Relaxed surfaces of HFNd4Cd4Ba4 (I-4)

Miller indices refer to the conventional cell with roughly a = 5.7 Å, c = 27.5 Å. A slab's termination, or an adsorbate's site, needn't be the most stable one. Unless it was free, the lattice is the bulk crystal's, which may come from another functional.

A (001) slab (8 Ba, 8 Cd, 2 F, 2 H and 8 Nd atoms, net moment 5.6 μB), relaxed in r2SCAN+rVV10 with the first 10 atoms held:
28
Lattice="5.7157 0 0 0 11.4314 0 0 0 29.5725" pbc="T T F"
Nd 1.452 1.452 13.587
Nd 4.264 4.264 13.587
Nd 1.452 7.168 13.587
Nd 4.264 9.979 13.587
H 2.858 2.858 14.786
H 2.858 8.574 14.786
Nd 4.264 1.452 15.986
Nd 1.452 4.264 15.986
Nd 4.264 7.167 15.986
Nd 1.452 9.98 15.986
F 4.457 1.425 9.009
Ba 1.397 1.434 9.681
Ba 4.286 4.056 9.714
Ba 1.439 7.158 9.713
Ba 4.281 10.229 9.705
Cd 1.407 4.301 11.923
Cd 4.313 7.119 11.924
Cd 1.4 10.041 11.946
Cd 4.313 1.399 12.211
Cd 4.313 4.316 17.362
Cd 1.407 1.415 17.65
Cd 1.399 7.106 17.627
Cd 4.313 10.027 17.648
Ba 4.286 1.658 19.859
Ba 1.396 4.283 19.892
Ba 4.281 6.918 19.867
Ba 1.44 9.989 19.86
F 4.459 4.29 20.565

A (101) slab (8 Ba, 8 Cd, 2 F, 2 H and 8 Nd atoms, net moment 2.4 μB), relaxed in r2SCAN+rVV10 with the first 11 atoms held:
28
Lattice="5.7157 0 0 -2.8579 14.0659 0 0 0 26.2521" pbc="T T F"
Cd -1.396 9.873 11.229
Nd 1.454 11.444 11.523
F 2.858 5.581 11.787
Nd -1.45 13.794 12.007
Cd 4.276 1.281 12.388
Ba 1.483 3.558 12.756
Ba 4.217 7.049 13.496
Cd 1.396 9.296 14.007
Nd -1.454 10.855 14.362
Nd 1.45 13.203 14.853
Cd 1.439 0.714 15.121
Ba -1.402 8.612 7.665
Cd 1.455 10.646 8.461
Nd -1.405 12.083 8.966
Nd 4.253 0.279 9.434
Cd 1.381 1.831 9.638
Ba 4.174 4.254 9.898
H 2.826 12.926 10.455
Ba 1.511 7.615 10.673
Ba 4.138 2.954 15.852
H 2.866 11.754 15.922
Ba 1.601 6.373 16.807
Cd -1.396 8.805 16.773
Nd 1.446 10.335 16.95
Nd -1.37 12.61 17.403
F 2.41 4.048 17.582
Cd 4.346 0.001 17.927
Ba 1.535 2.086 18.826

A (114) slab (12 Ba, 12 Cd, 3 F, 3 H and 12 Nd atoms, net moment 3.6 μB), relaxed in r2SCAN+rVV10 with the first 14 atoms held:
42
Lattice="8.0832 0 0 4.0416 15.9694 0 0 0 25.6777" pbc="T T F"
Nd 8.081 2.041 11.441
Nd 4.044 2.074 11.386
Nd 6.03 14.936 11.94
Nd 10.136 14.934 11.944
H 0 0 12.549
Cd 8.067 12.549 12.849
Cd 4.058 12.518 12.902
Ba 4.129 5.429 13.379
Ba 7.996 5.417 13.399
Ba 10.093 9.568 13.377
Ba 6.074 9.48 13.528
Cd 2.052 2.421 13.952
Cd 6.032 2.405 13.979
F 6.062 6.962 14.292
Nd 8.085 3.666 8.095
Nd 4.041 3.784 8.094
Nd 2.003 0.77 8.627
Nd 6.089 0.811 8.628
H 4.034 1.789 9.07
F 10.098 8.957 9.097
Ba 8.127 7.4 9.541
Cd 3.995 14.393 9.532
Cd 8.125 14.44 9.58
Ba 4.002 7.474 9.668
Ba 10.096 11.465 9.837
Ba 6.063 11.676 9.909
Cd 2.004 4.504 10.421
Cd 6.08 4.481 10.414
Nd 4.042 15.955 14.788
Nd 8.071 15.882 14.87
Nd 6.098 12.845 15.433
Nd 10.065 12.911 15.375
H 8.068 13.852 15.909
Cd 3.827 10.208 16.131
Cd 8.282 10.205 16.156
Ba 6.056 7.434 16.8
Ba 3.98 3.11 17.01
Ba 8.118 3.219 17.016
Ba 2.023 7.016 17.223
Cd 5.89 15.862 17.248
Cd 10.263 15.928 17.255
F 2.043 4.523 17.905

A (112) slab (12 Ba, 12 Cd, 3 F, 3 H and 12 Nd atoms, net moment 1.6 μB), relaxed in r2SCAN+rVV10 with the first 18 atoms held:
42
Lattice="8.0832 0 0 0 14.3533 0 0 0 27.1161" pbc="T T F"
Cd 2.052 0.413 11.429
Cd 6.032 0.404 11.46
Cd 0.016 8.815 11.837
Cd 4.025 8.832 11.778
Nd 0.003 12.668 12.902
Ba 6.051 6.068 13.014
Nd 4.039 12.65 12.964
Ba 2.032 6.019 13.182
Ba 3.954 2.047 14.043
Ba 0.087 2.053 14.021
Nd 2.053 9.788 14.199
Nd 6.03 9.789 14.194
F 2.021 3.763 14.535
H 4.042 10.939 14.535
Cd 1.99 13.619 15.338
Cd 6.093 13.629 15.307
Cd 4.058 7.677 15.715
Cd 8.067 7.694 15.656
Cd 7.808 10.334 8.035
Cd 4.307 10.322 8.1
Ba 2.016 7.601 9.007
Ba 6.066 7.158 9.136
F 6.091 4.567 9.19
Nd 8.067 13.633 9.24
Nd 4.036 13.537 9.265
Ba 4.102 3.11 9.863
Ba 8.071 3.185 9.995
Nd 2.009 10.928 10.378
Nd 6.089 10.887 10.535
H 0.009 12.02 10.729
Nd 4.043 11.558 16.682
Nd 0.004 11.503 16.807
Ba 2.005 4.877 16.88
Ba 6.079 4.751 17.454
Nd 2.003 8.783 17.907
Nd 6.086 8.793 17.918
Ba 8.006 0.74 18.135
Ba 4.102 0.868 18.069
H 0.006 9.77 18.301
F 6.094 2.401 18.578
Cd 2.222 12.146 19.103
Cd 5.856 12.094 19.103

A (116) slab (16 Ba, 16 Cd, 4 F, 4 H and 16 Nd atoms, net moment 6.6 μB), relaxed in r2SCAN+rVV10 with the first 28 atoms held:
56
Lattice="8.0832 0 0 0 18.3492 0 0 0 26.0975" pbc="T T F"
Cd 2.052 2.111 10.934
Ba 4.129 5.172 10.943
Cd 6.032 2.089 10.958
Ba 7.996 5.157 10.96
Nd 2.053 14.777 11.34
Nd 6.03 14.78 11.336
Nd 0.003 17.936 11.382
Nd 4.039 17.893 11.43
Ba 2.009 9.236 11.727
Cd 4.058 12.223 11.821
Cd 8.067 12.264 11.775
Ba 6.074 9.121 11.858
F 6.062 6.504 12.13
H 4.042 15.679 12.13
Ba 0.087 2.502 13.976
Ba 3.954 2.486 13.993
Cd 1.99 17.768 13.991
Cd 6.093 17.789 13.967
Nd 1.988 12.109 14.369
Nd 6.095 12.106 14.373
Nd 4.044 15.265 14.415
Nd 8.081 15.222 14.464
Ba 6.051 6.566 14.761
Cd 4.025 9.593 14.809
Ba 2.032 6.45 14.892
Cd 0.016 9.552 14.855
F 2.021 3.833 15.164
H 0 13.008 15.164
F 2.011 9.334 7.43
Ba 0.061 7.716 7.584
Ba 4.014 7.796 7.647
Cd 6.025 4.69 8.123
Cd 2.063 4.745 8.221
Nd 4.047 2.044 8.441
Nd 2.025 17.31 8.424
Nd 6.063 17.288 8.415
Nd 8.081 2.1 8.459
Ba 2.011 11.736 8.61
Ba 6.068 11.936 8.752
Cd 0.032 14.797 8.916
Cd 4.005 14.766 8.853
H 8.079 18.227 9.057
Cd 2.039 15.073 16.869
Cd 6.04 15.06 16.866
Ba 4.088 18.071 17.196
Ba 8.034 18.057 17.194
Nd 2.082 9.498 17.347
Nd 6.005 9.574 17.308
Nd 0.005 12.6 17.375
Nd 4.028 12.571 17.38
Cd 4.168 6.774 17.604
Cd 7.964 6.837 17.593
Ba 2.01 3.911 17.717
Ba 6.061 3.496 18.071
F 6.066 0.94 18.289
H 4.031 10.416 18.255

A (118) slab (16 Ba, 16 Cd, 4 F, 4 H and 16 Nd atoms, net moment 8.3 μB), relaxed in r2SCAN+rVV10 with the first 21 atoms held:
56
Lattice="8.0832 0 0 4.0416 21.2376 0 0 0 26.2926" pbc="T T F"
Cd 6.093 4.605 11.339
Nd 4.044 2.042 11.422
Cd 1.99 4.581 11.36
Nd 8.081 1.993 11.464
Ba 3.954 7.616 11.8
Ba 8.17 7.634 11.785
H 4.042 20.939 11.84
Ba 6.051 11.544 13.142
F 2.021 8.782 13.151
Ba 10.115 11.411 13.255
Nd 6.095 17.083 13.55
Nd 10.072 17.087 13.546
Cd 4.025 14.534 13.622
Cd 8.099 14.487 13.662
Cd 2.052 1.529 13.96
Cd 6.032 1.504 13.981
Nd 4.044 20.204 14.043
Nd 8.081 20.154 14.085
Ba 7.996 4.54 14.421
Ba 4.129 4.557 14.406
H 8.083 17.863 14.461
Ba 6.061 17.924 7.913
Ba 10.104 17.802 7.966
Nd 2.033 1.859 8.379
Nd 6.057 1.903 8.378
Cd 3.986 20.621 8.597
Cd 8.141 20.621 8.658
Ba 4.099 10.616 8.79
Ba 8.052 10.704 8.838
Nd 8.086 4.92 8.867
Nd 4.036 4.987 8.896
Cd 1.961 7.58 8.941
Cd 6.125 7.623 9.014
F 6.04 12.212 8.965
H 4.038 2.695 9.174
Ba 6.051 14.458 10.389
Ba 10.091 14.614 10.621
Cd 8.033 17.545 10.912
Cd 4.088 17.535 10.958
Nd 6.043 20.161 11.023
Nd 10.125 20.093 11.07
F 6.067 5.718 15.667
Ba 2.014 8.532 15.693
Cd 4.193 11.348 15.967
Cd 7.939 11.426 15.96
Ba 6.061 8.178 16.094
Nd 6.003 14.134 16.094
Nd 10.161 14.066 16.115
Cd 6.022 19.567 16.398
Cd 10.133 19.613 16.442
Nd 4.003 17.08 16.617
Nd 8.106 17.121 16.594
Ba 3.977 1.207 17.213
Ba 8.129 1.244 17.228
H 4.031 14.82 17.157
F 2.018 1.731 18.513
